Relaxed structures from a DFT study of the reaction O-H* + PO(OMe)3 → O-PO(OMe)2* + MeOH (first ligand exchange) on α-cristobalite SiO2(101) with 4.9 single silanols per nm²

They can include metastable forms and reference structures, such as a clean host or a free molecule. Learned potentials proposed many of the starting structures, and made any amorphous part.

A slab (C3H25O68PSi32), relaxed in r2SCAN+rVV10 with the first 40 atoms held:
129
Lattice="12.8567 0 0 -2.0524 12.6918 0 0 0 27.5" pbc="T T F"
H 7.08 2.814 6
H 3.353 5.987 6
H -0.375 9.16 6
H 8.755 12.333 6
H 1.73 0.184 6.474
H 10.859 3.357 6.474
H 7.132 6.53 6.474
H 3.405 9.703 6.474
O 5.86 1.102 7.332
O 2.133 4.275 7.332
O 11.262 7.448 7.332
O 7.535 10.621 7.332
Si 6.589 2.542 7.355
Si 2.862 5.715 7.355
Si -0.866 8.888 7.355
Si 8.264 12.061 7.355
Si 2.254 0.295 7.843
O 9.267 0.518 7.773
Si 11.383 3.467 7.843
O 5.539 3.691 7.773
Si 7.656 6.64 7.843
O 1.812 6.864 7.773
Si 3.929 9.813 7.843
O 10.941 10.037 7.773
O 0 2.816 7.898
O 9.129 5.989 7.898
O 5.402 9.162 7.898
O 1.675 12.335 7.898
Si 5.232 0.017 8.345
O 2.383 1.84 8.29
Si 1.505 3.19 8.345
O 11.512 5.013 8.29
Si 10.634 6.363 8.345
O 7.785 8.186 8.29
Si 6.907 9.536 8.345
O 4.058 11.358 8.29
O 7.806 2.577 8.414
O 4.078 5.75 8.414
O 0.351 8.923 8.414
O 9.481 12.096 8.414
Si 9.106 1.72 8.856
O 10.408 2.675 8.863
Si 5.377 4.892 8.855
O 6.68 5.848 8.863
Si 1.646 8.064 8.85
O 2.953 9.015 8.865
Si 10.784 11.239 8.85
O -0.775 12.198 8.864
O 5.255 0.686 9.806
O 1.53 3.833 9.823
O 10.674 7.009 9.818
O 6.889 10.136 9.849
O 1.401 7.491 10.338
O 8.933 1.16 10.365
O 5.191 4.317 10.354
O 10.621 10.665 10.352
Si 4.595 0.428 11.247
O 0.06 2.188 11.243
O 9.183 5.37 11.225
O 1.817 11.671 11.228
Si 0.856 3.599 11.262
Si 9.989 6.776 11.251
Si 6.284 9.95 11.336
O 5.479 8.553 11.433
O 3.536 1.602 11.58
O -0.159 4.807 11.595
O 8.987 8 11.563
O 5.302 11.188 11.679
Si 9.403 1.394 11.9
Si 5.653 4.526 11.895
Si 1.928 7.673 11.858
Si -1.742 10.892 11.879
O 3.384 7.004 11.994
O 7.134 3.928 12.142
O -0.266 10.303 12.141
O 10.868 0.772 12.176
O 2.085 9.235 12.243
O -1.654 12.461 12.246
O 9.527 2.965 12.258
O 5.755 6.082 12.294
O 5.767 0.51 12.352
Si 12.421 1.142 12.381
O 2.012 3.603 12.395
Si 8.674 4.332 12.366
O 11.14 6.785 12.387
Si 4.877 7.436 12.45
O 7.495 9.979 12.413
Si 1.294 10.635 12.369
Si 3.33 2.725 12.732
Si -0.394 5.927 12.744
Si 8.811 9.097 12.745
O 4.609 3.706 12.827
O 0.878 6.918 12.837
O 10.071 10.111 12.834
Si 5.016 12.343 12.785
O 8.353 0.637 12.871
O 8.897 5.038 13.825
O 1.556 11.321 13.826
O -0.187 1.802 13.854
O 4.839 7.925 13.976
H 0.737 1.8 14.147
O 2.976 1.987 14.145
H 9.812 5.029 14.143
H 2.484 11.331 14.114
O -0.755 5.199 14.158
H 8.659 7.378 14.152
O 8.644 8.342 14.171
O 4.587 11.724 14.215
H 3.343 1.106 14.279
H -0.371 4.331 14.318
H 5.39 8.619 14.381
H 8.083 11.569 14.531
H 5.162 11.046 14.644
O 6.076 9.891 15.357
H 9.408 10.756 15.419
C 8.663 11.549 15.454
H 9.139 12.513 15.612
H 6.795 7.415 15.938
P 6.824 10.111 16.62
O 7.784 11.344 16.589
C 7.233 7.557 16.925
H 8.104 6.919 17.043
H 4.069 10.926 17.025
O 7.71 8.912 17.075
H 5.183 12.287 17.33
H 6.5 7.342 17.702
C 4.815 11.333 17.707
O 5.904 10.397 17.858
H 4.39 11.462 18.698

A slab (C3H25O68PSi32), relaxed in r2SCAN+rVV10 with the first 40 atoms held:
129
Lattice="12.8567 0 0 -2.0524 12.6918 0 0 0 27.5" pbc="T T F"
H 7.08 2.814 6
H 3.353 5.987 6
H -0.375 9.16 6
H 8.755 12.333 6
H 1.73 0.184 6.474
H 10.859 3.357 6.474
H 7.132 6.53 6.474
H 3.405 9.703 6.474
O 5.86 1.102 7.332
O 2.133 4.275 7.332
O 11.262 7.448 7.332
O 7.535 10.621 7.332
Si 6.589 2.542 7.355
Si 2.862 5.715 7.355
Si -0.866 8.888 7.355
Si 8.264 12.061 7.355
Si 2.254 0.295 7.843
O 9.267 0.518 7.773
Si 11.383 3.467 7.843
O 5.539 3.691 7.773
Si 7.656 6.64 7.843
O 1.812 6.864 7.773
Si 3.929 9.813 7.843
O 10.941 10.037 7.773
O 0 2.816 7.898
O 9.129 5.989 7.898
O 5.402 9.162 7.898
O 1.675 12.335 7.898
Si 5.232 0.017 8.345
O 2.383 1.84 8.29
Si 1.505 3.19 8.345
O 11.512 5.013 8.29
Si 10.634 6.363 8.345
O 7.785 8.186 8.29
Si 6.907 9.536 8.345
O 4.058 11.358 8.29
O 7.806 2.577 8.414
O 4.078 5.75 8.414
O 0.351 8.923 8.414
O 9.481 12.096 8.414
Si 9.106 1.721 8.844
Si 5.374 4.89 8.849
O 10.407 2.677 8.864
O 6.679 5.844 8.865
Si 1.651 8.065 8.852
O 2.954 9.021 8.863
Si 10.78 11.238 8.852
O -0.775 12.193 8.864
O 5.278 0.663 9.819
O 1.519 3.831 9.826
O 10.67 6.988 9.831
O 6.901 10.163 9.837
O 8.926 1.131 10.335
O 5.154 4.295 10.333
O 1.463 7.5 10.352
O 10.589 10.664 10.351
O 1.779 11.664 11.206
Si 4.609 0.391 11.253
O 0.089 2.185 11.275
Si 0.878 3.601 11.286
O 9.163 5.395 11.277
Si 10.018 6.768 11.286
O 5.545 8.496 11.338
Si 6.29 9.93 11.314
O 3.573 1.583 11.587
O -0.128 4.806 11.646
O 9.039 8.011 11.607
O 5.264 11.124 11.688
Si 9.424 1.378 11.853
Si 5.679 4.476 11.852
Si 1.974 7.698 11.877
Si -1.757 10.88 11.873
O 7.149 3.831 12.022
O 10.878 0.725 12.108
O 3.437 7.055 12.077
O -0.287 10.254 12.086
O 9.561 2.945 12.202
O 5.809 6.033 12.246
O -1.631 12.448 12.237
O 2.107 9.264 12.263
Si 1.257 10.63 12.344
O 5.758 0.406 12.389
Si 12.42 1.117 12.374
O 2.063 3.589 12.389
Si 8.67 4.288 12.351
O 11.175 6.752 12.413
Si 4.975 7.41 12.407
O 7.486 9.989 12.404
Si 3.368 2.704 12.737
O 8.357 0.642 12.819
O 4.657 3.681 12.832
Si -0.333 5.936 12.799
O 0.921 6.952 12.843
Si 8.801 9.116 12.763
Si 5.06 12.299 12.783
O 10.065 10.123 12.861
O 8.856 4.933 13.824
O 1.446 11.347 13.802
O 12.557 1.736 13.872
O 5.093 7.98 13.917
H 3.252 1.015 14.19
H 0.586 1.956 14.182
O 3.073 1.963 14.16
H 5.971 8.209 14.24
O 8.472 8.398 14.185
H 2.291 11.192 14.241
H 6.617 2.206 14.349
O -0.445 5.284 14.274
H 8.857 7.529 14.341
O 4.849 11.674 14.264
H 11.732 4.619 14.418
H 8.994 4.274 14.543
H 7.9 11.923 14.729
H 5.355 12.098 14.973
H 10.722 0.782 15.149
H 6.568 3.776 15.191
C 6.338 2.714 15.271
H 5.28 2.57 15.467
C 8.034 12.668 15.51
O 9.326 2.988 15.58
O 8.759 0.482 15.828
P 8.596 1.962 16.346
O 7.042 2.145 16.407
H 8.452 12.212 16.405
O 9.032 1.838 17.85
H 9.874 3.722 18.142
C 9.171 3.045 18.626
H 8.2 3.528 18.741
H 9.548 2.738 19.597

A slab (C3H25O68PSi32), relaxed in r2SCAN+rVV10 with the first 40 atoms held:
129
Lattice="12.8567 0 0 -2.0524 12.6918 0 0 0 27.5" pbc="T T F"
H 7.08 2.814 6
H 3.353 5.987 6
H -0.375 9.16 6
H 8.755 12.333 6
H 1.73 0.184 6.474
H 10.859 3.357 6.474
H 7.132 6.53 6.474
H 3.405 9.703 6.474
O 5.86 1.102 7.332
O 2.133 4.275 7.332
O 11.262 7.448 7.332
O 7.535 10.621 7.332
Si 6.589 2.542 7.355
Si 2.862 5.715 7.355
Si -0.866 8.888 7.355
Si 8.264 12.061 7.355
Si 2.254 0.295 7.843
O 9.267 0.518 7.773
Si 11.383 3.467 7.843
O 5.539 3.691 7.773
Si 7.656 6.64 7.843
O 1.812 6.864 7.773
Si 3.929 9.813 7.843
O 10.941 10.037 7.773
O 0 2.816 7.898
O 9.129 5.989 7.898
O 5.402 9.162 7.898
O 1.675 12.335 7.898
Si 5.232 0.017 8.345
O 2.383 1.84 8.29
Si 1.505 3.19 8.345
O 11.512 5.013 8.29
Si 10.634 6.363 8.345
O 7.785 8.186 8.29
Si 6.907 9.536 8.345
O 4.058 11.358 8.29
O 7.806 2.577 8.414
O 4.078 5.75 8.414
O 0.351 8.923 8.414
O 9.481 12.096 8.414
Si 5.374 4.892 8.849
Si 9.104 1.719 8.853
O 10.408 2.673 8.864
O 6.68 5.844 8.865
Si 1.652 8.066 8.853
O 2.954 9.023 8.862
Si 10.779 11.237 8.853
O -0.775 12.192 8.864
O 5.269 0.66 9.822
O 1.51 3.823 9.831
O 10.672 6.991 9.828
O 6.938 10.173 9.826
O 5.137 4.321 10.34
O 8.906 1.148 10.353
O 1.476 7.507 10.358
O 10.584 10.659 10.351
O 9.174 5.356 11.236
O 5.503 8.494 11.241
O 1.742 11.684 11.209
Si 4.586 0.404 11.253
O 0.059 2.181 11.273
Si 0.855 3.595 11.286
Si 10.003 6.747 11.272
Si 6.276 9.917 11.269
O 3.566 1.608 11.585
O -0.146 4.808 11.64
O 9 7.976 11.585
O 5.252 11.12 11.606
Si 9.374 1.363 11.889
Si 5.649 4.505 11.862
Si 1.948 7.723 11.894
Si 11.058 10.875 11.885
O 7.116 3.863 12.026
O 10.839 0.736 12.134
O 3.42 7.112 12.145
O -0.323 10.271 12.125
O 9.486 2.925 12.272
O 5.782 6.064 12.266
O 2.068 9.291 12.273
O -1.687 12.442 12.252
O 5.737 0.41 12.392
Si 12.384 1.124 12.384
O 2.031 3.583 12.399
Si 8.642 4.304 12.351
O 11.149 6.745 12.41
Si 4.973 7.458 12.379
O 7.432 9.941 12.403
Si 1.22 10.659 12.359
Si 3.35 2.718 12.746
Si 8.759 9.075 12.747
Si 5.013 12.247 12.744
O 8.321 0.571 12.838
O 4.621 3.718 12.836
Si -0.356 5.934 12.798
O 0.891 6.96 12.839
O 10.014 10.093 12.846
O 8.814 5.026 13.787
O 5.217 8.144 13.84
O 1.429 11.386 13.809
O 12.541 1.757 13.872
H 3.231 1.021 14.196
H 0.571 1.988 14.174
O 3.077 1.974 14.168
H 6.126 8.1 14.167
O 8.424 8.324 14.153
H 2.322 11.327 14.175
O 4.683 11.529 14.17
O -0.464 5.281 14.271
H 8.777 7.432 14.266
H 5.005 10.63 14.299
H 11.714 4.619 14.435
H 9.029 4.411 14.536
H 6.847 2.921 14.559
H 7.762 12.105 15.007
H 10.694 0.96 15.134
H 6.234 1.39 15.25
C 6.394 2.452 15.434
O 9.508 3.245 15.556
C 10.091 0.229 15.671
H 5.452 2.941 15.664
O 8.854 0.825 16.125
P 8.779 2.345 16.475
H 8.583 12.539 16.534
O 7.238 2.61 16.598
H 10.27 4.267 17.884
O 9.281 2.434 17.961
C 9.574 3.728 18.525
H 8.652 4.298 18.646
H 10.023 3.539 19.496

A slab (C3H25O68PSi32), relaxed in r2SCAN+rVV10 with the first 40 atoms held:
129
Lattice="12.8567 0 0 -2.0524 12.6918 0 0 0 27.5" pbc="T T F"
H 7.08 2.814 6
H 3.353 5.987 6
H -0.375 9.16 6
H 8.755 12.333 6
H 1.73 0.184 6.474
H 10.859 3.357 6.474
H 7.132 6.53 6.474
H 3.405 9.703 6.474
O 5.86 1.102 7.332
O 2.133 4.275 7.332
O 11.262 7.448 7.332
O 7.535 10.621 7.332
Si 6.589 2.542 7.355
Si 2.862 5.715 7.355
Si -0.866 8.888 7.355
Si 8.264 12.061 7.355
Si 2.254 0.294 7.843
O 9.266 0.518 7.774
Si 11.383 3.467 7.843
O 5.539 3.691 7.774
Si 7.656 6.64 7.843
O 1.812 6.864 7.774
Si 3.929 9.813 7.843
O 10.942 10.037 7.774
O 0 2.816 7.898
O 9.129 5.989 7.898
O 5.402 9.162 7.898
O 1.675 12.335 7.898
Si 5.232 0.017 8.345
O 2.383 1.84 8.29
Si 1.505 3.19 8.345
O 11.512 5.013 8.29
Si 10.634 6.363 8.345
O 7.785 8.186 8.29
Si 6.907 9.536 8.345
O 4.058 11.358 8.29
O 7.806 2.577 8.414
O 4.078 5.75 8.414
O 0.351 8.923 8.414
O 9.48 12.096 8.414
Si 9.1 1.718 8.85
Si 10.781 11.242 8.849
O 10.407 2.669 8.867
Si 5.378 4.892 8.853
O 6.68 5.849 8.863
Si 1.648 8.062 8.85
O 2.952 9.017 8.865
O -0.771 12.193 8.865
O 5.236 0.66 9.826
O 1.573 3.828 9.823
O 10.65 6.993 9.833
O 6.946 10.163 9.83
O 8.867 1.131 10.337
O 1.427 7.474 10.338
O 5.195 4.323 10.351
O 10.597 10.689 10.358
O 0.137 2.114 11.169
Si 4.646 0.393 11.303
Si 0.925 3.529 11.266
O 9.283 5.286 11.28
Si 10.039 6.716 11.298
O 5.515 8.489 11.264
Si 6.312 9.897 11.284
O 1.883 11.626 11.29
O -0.113 4.72 11.609
O 5.298 11.095 11.648
O 3.595 1.543 11.711
O 9.012 7.905 11.68
Si 9.431 1.298 11.843
O 10.91 0.662 11.944
Si 5.704 4.5 11.88
Si 1.967 7.629 11.855
Si -1.734 10.871 11.876
O 3.444 7.001 11.999
O 7.178 3.869 12.066
O -0.263 10.236 12.065
Si 12.42 1.109 12.302
O 9.558 2.852 12.255
O 5.829 6.06 12.292
O 2.096 9.184 12.273
O -1.634 12.422 12.332
O 5.862 0.441 12.367
O 2.061 3.518 12.41
Si 8.716 4.228 12.378
O 11.231 6.738 12.392
Si 4.965 7.417 12.355
O 7.489 9.9 12.394
Si 1.289 10.58 12.368
Si 3.406 2.71 12.834
O 4.667 3.719 12.831
Si -0.326 5.843 12.753
O 0.95 6.84 12.84
Si 8.822 9.071 12.787
O 10.097 10.068 12.837
Si 5.091 12.243 12.773
O 8.462 0.486 12.856
O 12.512 1.895 13.72
O 1.526 11.224 13.842
O 8.854 4.855 13.868
O 5.161 8.024 13.852
H 4.93 8.945 14.012
H -0.394 4.19 14.236
H 9.748 5.007 14.195
O -0.648 5.12 14.175
O 4.817 11.53 14.213
O 3.299 2.133 14.332
O 8.696 8.488 14.296
H 0.147 1.442 14.44
H 9.223 11.65 14.445
H 7.949 7.907 14.472
H 0.781 11.151 14.456
H 3.899 11.59 14.503
H 2.583 1.546 14.609
H -0.699 8.818 14.767
H 10.92 0.485 15.31
O -0.842 10.789 15.268
C 8.953 12.095 15.402
O 1.057 0.573 15.535
H 10.631 9.252 15.57
C -1.148 9.397 15.57
H 8.02 11.667 15.755
P -1.376 11.978 16.148
O 9.95 11.766 16.409
H -0.707 9.134 16.53
O -0.744 11.692 17.554
H 1.43 0.953 18.271
C -0.929 12.657 18.612
H -1.973 12.666 18.922
H -0.296 12.33 19.432

A slab (H16O64Si32), relaxed in r2SCAN+rVV10 with the first 40 atoms held:
112
Lattice="12.8567 0 0 -2.0524 12.6918 0 0 0 27.5" pbc="T T F"
H 7.08 2.814 6
H 3.353 5.987 6
H -0.375 9.16 6
H 8.755 12.333 6
H 1.73 0.184 6.474
H 10.859 3.357 6.474
H 7.132 6.53 6.474
H 3.405 9.703 6.474
O 5.86 1.102 7.332
O 2.133 4.275 7.332
O 11.262 7.448 7.332
O 7.535 10.621 7.332
Si 6.589 2.542 7.355
Si 2.862 5.715 7.355
Si -0.866 8.888 7.355
Si 8.264 12.061 7.355
Si 2.254 0.294 7.843
O 9.266 0.518 7.774
Si 11.383 3.467 7.843
O 5.539 3.691 7.774
Si 7.656 6.64 7.843
O 1.812 6.864 7.774
Si 3.929 9.813 7.843
O 10.942 10.037 7.774
O 0 2.816 7.898
O 9.129 5.989 7.898
O 5.402 9.162 7.898
O 1.675 12.335 7.898
Si 5.232 0.017 8.345
O 2.383 1.84 8.29
Si 1.505 3.19 8.345
O 11.512 5.013 8.29
Si 10.634 6.363 8.345
O 7.785 8.186 8.29
Si 6.907 9.536 8.345
O 4.058 11.358 8.29
O 7.806 2.577 8.414
O 4.078 5.75 8.414
O 0.351 8.923 8.414
O 9.48 12.096 8.414
Si 10.777 11.239 8.846
Si 9.108 1.72 8.85
O 10.408 2.676 8.864
Si 5.377 4.893 8.857
O 6.68 5.846 8.864
Si 1.647 8.066 8.852
O 2.953 9.017 8.866
O -0.773 12.189 8.865
O 5.273 0.623 9.841
O 1.547 3.839 9.82
O 10.646 7.005 9.825
O 6.938 10.156 9.834
O 8.937 1.138 10.348
O 10.548 10.665 10.334
O 5.18 4.333 10.361
O 1.418 7.511 10.352
O 0.136 2.128 11.208
Si 4.641 0.366 11.299
Si 0.892 3.559 11.261
O 9.213 5.346 11.262
Si 10.002 6.76 11.282
O 5.487 8.504 11.281
Si 6.299 9.906 11.289
O 1.796 11.644 11.29
O 3.62 1.57 11.635
O -0.147 4.738 11.616
O 8.994 7.966 11.643
O 5.282 11.12 11.622
Si 11.085 10.85 11.847
Si 9.447 1.364 11.868
Si 5.673 4.515 11.896
Si 1.931 7.655 11.88
O 3.408 7.031 12.018
O -0.311 10.178 11.986
O 10.917 0.744 12.107
O 7.147 3.893 12.094
O 9.549 2.928 12.238
O -1.606 12.41 12.239
Si 12.47 1.097 12.35
O 5.775 6.071 12.32
O 2.047 9.206 12.346
O 5.801 0.367 12.427
O 2.056 3.57 12.384
Si 8.685 4.288 12.376
O 11.187 6.756 12.381
Si 4.929 7.443 12.378
O 7.455 9.915 12.416
Si 1.204 10.585 12.358
O 8.407 0.585 12.833
Si 3.373 2.71 12.759
O 4.641 3.706 12.847
Si -0.375 5.869 12.755
O 0.912 6.847 12.842
Si 8.801 9.092 12.799
O 10.055 10.11 12.839
Si 5.109 12.25 12.766
O -0.165 1.786 13.812
O 1.328 11.333 13.805
O 8.826 4.921 13.862
O 5.111 8.049 13.872
H 4.945 8.986 14.023
H 0.742 1.762 14.148
O 3.016 1.994 14.18
H 9.718 5.085 14.192
O -0.722 5.159 14.177
O 4.963 11.484 14.198
H 3.402 1.124 14.331
H -0.424 4.252 14.301
O 8.7 8.446 14.275
H 8.041 7.761 14.421
H 1.272 10.789 14.593
H 5.538 11.778 14.907

A slab (C2H21O67PSi32), relaxed in r2SCAN+rVV10 with the first 40 atoms held:
123
Lattice="12.8567 0 0 -2.0524 12.6918 0 0 0 27.5" pbc="T T F"
H 7.08 2.814 6
H 3.353 5.987 6
H -0.375 9.16 6
H 8.755 12.333 6
H 1.73 0.184 6.474
H 10.859 3.357 6.474
H 7.132 6.53 6.474
H 3.405 9.703 6.474
O 5.86 1.102 7.332
O 2.133 4.275 7.332
O 11.262 7.448 7.332
O 7.535 10.621 7.332
Si 6.589 2.542 7.355
Si 2.862 5.715 7.355
Si -0.866 8.888 7.355
Si 8.264 12.061 7.355
Si 2.254 0.295 7.843
O 9.267 0.518 7.773
Si 11.383 3.467 7.843
O 5.539 3.691 7.773
Si 7.656 6.64 7.843
O 1.812 6.864 7.773
Si 3.929 9.813 7.843
O 10.941 10.037 7.773
O 0 2.816 7.898
O 9.129 5.989 7.898
O 5.402 9.162 7.898
O 1.675 12.335 7.898
Si 5.232 0.017 8.345
O 2.383 1.84 8.29
Si 1.505 3.19 8.345
O 11.512 5.013 8.29
Si 10.634 6.363 8.345
O 7.785 8.186 8.29
Si 6.907 9.536 8.345
O 4.058 11.358 8.29
O 7.806 2.577 8.414
O 4.078 5.75 8.414
O 0.351 8.923 8.414
O 9.481 12.096 8.414
Si 9.11 1.722 8.846
Si 10.775 11.237 8.849
O 10.408 2.679 8.865
Si 5.378 4.891 8.853
O 6.679 5.849 8.863
Si 1.65 8.063 8.857
O 2.951 9.022 8.863
O -0.773 12.186 8.867
O 5.212 0.636 9.831
O 1.557 3.848 9.815
O 10.681 7.014 9.817
O 6.894 10.182 9.83
O 8.954 1.146 10.35
O 5.217 4.294 10.348
O 10.516 10.665 10.334
O 1.475 7.483 10.355
O 0.227 2.112 11.23
O 9.229 5.346 11.213
Si 4.641 0.437 11.324
Si 0.93 3.57 11.269
Si 10.025 6.756 11.26
O 5.51 8.535 11.318
Si 6.306 9.94 11.312
O 1.878 11.691 11.472
O -0.146 4.725 11.613
O 9.007 7.953 11.611
O 3.62 1.63 11.685
O 5.304 11.143 11.738
Si 9.52 1.381 11.849
Si -1.746 10.813 11.832
Si 5.723 4.518 11.871
Si 1.965 7.662 11.892
O -0.278 10.154 11.865
O 10.984 0.76 12.068
O 7.196 3.895 12.119
O 3.444 7.049 12.106
O 9.614 2.946 12.221
O 5.85 6.088 12.212
O -1.581 12.367 12.249
O 5.914 0.574 12.321
Si 8.74 4.297 12.348
O 2.07 9.214 12.313
Si 12.539 1.075 12.356
O 2.091 3.644 12.39
O 11.187 6.745 12.384
Si 4.98 7.438 12.395
O 7.513 9.972 12.382
Si 1.185 10.566 12.424
Si -0.359 5.867 12.745
Si 5.134 12.383 12.743
O 8.498 0.614 12.845
Si 3.398 2.784 12.807
O 0.926 6.841 12.83
Si 8.807 9.08 12.758
O 10.108 10.036 12.84
O 4.694 3.757 12.858
O -0.113 1.753 13.823
O 8.956 4.958 13.826
O 5.149 8.019 13.902
O 1.03 11.059 13.941
H 9.871 4.947 14.145
H 0.781 1.698 14.192
O -0.729 5.158 14.166
H 6.055 8.157 14.208
O 8.439 8.369 14.175
O 3.046 2.151 14.252
H -0.34 4.294 14.338
H 8.79 7.487 14.33
H 1.627 11.722 14.346
O 4.841 11.831 14.266
H 3.649 1.477 14.626
H 7.297 2.196 14.554
O 4.714 0.142 15.087
H 3.943 9.574 15.43
H 5.855 2.562 15.546
P 4.031 12.419 15.481
C 6.882 2.198 15.562
O 6.933 0.866 16.128
H 7.495 2.818 16.208
H 2.425 10.157 16.18
C 3.499 10.031 16.314
O 4.118 11.319 16.576
H 3.702 9.426 17.191

A slab (C2H21O67PSi32), relaxed in r2SCAN+rVV10 with the first 40 atoms held:
123
Lattice="12.8567 0 0 -2.0524 12.6918 0 0 0 27.5" pbc="T T F"
H 7.08 2.814 6
H 3.353 5.987 6
H -0.375 9.16 6
H 8.755 12.333 6
H 1.73 0.184 6.474
H 10.859 3.357 6.474
H 7.132 6.53 6.474
H 3.405 9.703 6.474
O 5.86 1.102 7.332
O 2.133 4.275 7.332
O 11.262 7.448 7.332
O 7.535 10.621 7.332
Si 6.589 2.542 7.355
Si 2.862 5.715 7.355
Si -0.866 8.888 7.355
Si 8.264 12.061 7.355
Si 2.254 0.295 7.843
O 9.267 0.518 7.773
Si 11.383 3.467 7.843
O 5.539 3.691 7.773
Si 7.656 6.64 7.843
O 1.812 6.864 7.773
Si 3.929 9.813 7.843
O 10.941 10.037 7.773
O 0 2.816 7.898
O 9.129 5.989 7.898
O 5.402 9.162 7.898
O 1.675 12.335 7.898
Si 5.232 0.017 8.345
O 2.383 1.84 8.29
Si 1.505 3.19 8.345
O 11.512 5.013 8.29
Si 10.634 6.363 8.345
O 7.785 8.186 8.29
Si 6.907 9.536 8.345
O 4.058 11.358 8.29
O 7.806 2.577 8.414
O 4.078 5.75 8.414
O 0.351 8.923 8.414
O 9.481 12.096 8.414
Si 9.109 1.722 8.847
Si 10.775 11.236 8.849
O 10.409 2.679 8.864
Si 5.378 4.891 8.852
O 6.679 5.849 8.862
Si 1.65 8.064 8.857
O 2.952 9.022 8.863
O -0.773 12.186 8.867
O 5.217 0.637 9.832
O 1.553 3.837 9.821
O 10.678 7.018 9.816
O 6.904 10.181 9.829
O 5.211 4.293 10.343
O 10.514 10.66 10.332
O 8.952 1.151 10.354
O 1.472 7.492 10.358
O 0.191 2.123 11.242
O 9.226 5.345 11.205
Si 4.622 0.437 11.314
Si 0.918 3.57 11.274
Si 10.017 6.757 11.256
O 5.492 8.544 11.306
Si 6.296 9.945 11.302
O 1.843 11.695 11.438
O -0.143 4.741 11.611
O 8.996 7.953 11.606
O 3.61 1.638 11.668
O 5.3 11.16 11.699
Si 11.094 10.814 11.835
Si 9.5 1.389 11.86
Si 5.714 4.522 11.867
Si 1.957 7.679 11.896
O -0.297 10.154 11.89
O 10.959 0.76 12.101
O 7.188 3.905 12.11
O 3.434 7.063 12.115
O 9.601 2.952 12.233
O 5.839 6.095 12.197
O -1.601 12.37 12.242
O 5.874 0.548 12.34
Si 8.728 4.307 12.348
O 2.061 9.231 12.318
Si 12.518 1.077 12.367
O 2.071 3.627 12.405
O 11.178 6.751 12.382
Si 4.974 7.445 12.387
O 7.492 9.969 12.387
Si 1.172 10.583 12.42
Si -0.364 5.88 12.744
Si 5.114 12.376 12.731
O 8.468 0.622 12.85
Si 3.394 2.781 12.806
O 4.677 3.767 12.847
O 0.916 6.862 12.833
Si 8.789 9.077 12.755
O 10.084 10.043 12.84
O -0.119 1.736 13.841
O 8.95 4.991 13.813
O 5.158 8.027 13.892
O 1.034 11.104 13.93
H 9.861 4.967 14.14
H 0.781 1.685 14.194
O 3.059 2.13 14.246
O -0.73 5.172 14.167
H 6.066 8.156 14.195
O 8.426 8.362 14.172
O 4.849 11.756 14.235
H -0.323 4.317 14.347
H 8.755 7.467 14.309
H 1.643 11.748 14.344
H 3.7 1.517 14.652
O 4.766 0.116 15.165
H 3.754 9.449 15.26
H 8.934 0.377 15.468
P 4.061 12.296 15.488
H 2.311 10.104 16.099
O 6.994 0.705 16.153
C 3.374 9.884 16.183
C 8.399 0.475 16.411
O 4.103 11.102 16.495
H 8.749 1.351 16.949
H 3.558 9.21 17.014
H 6.474 12.273 17.021
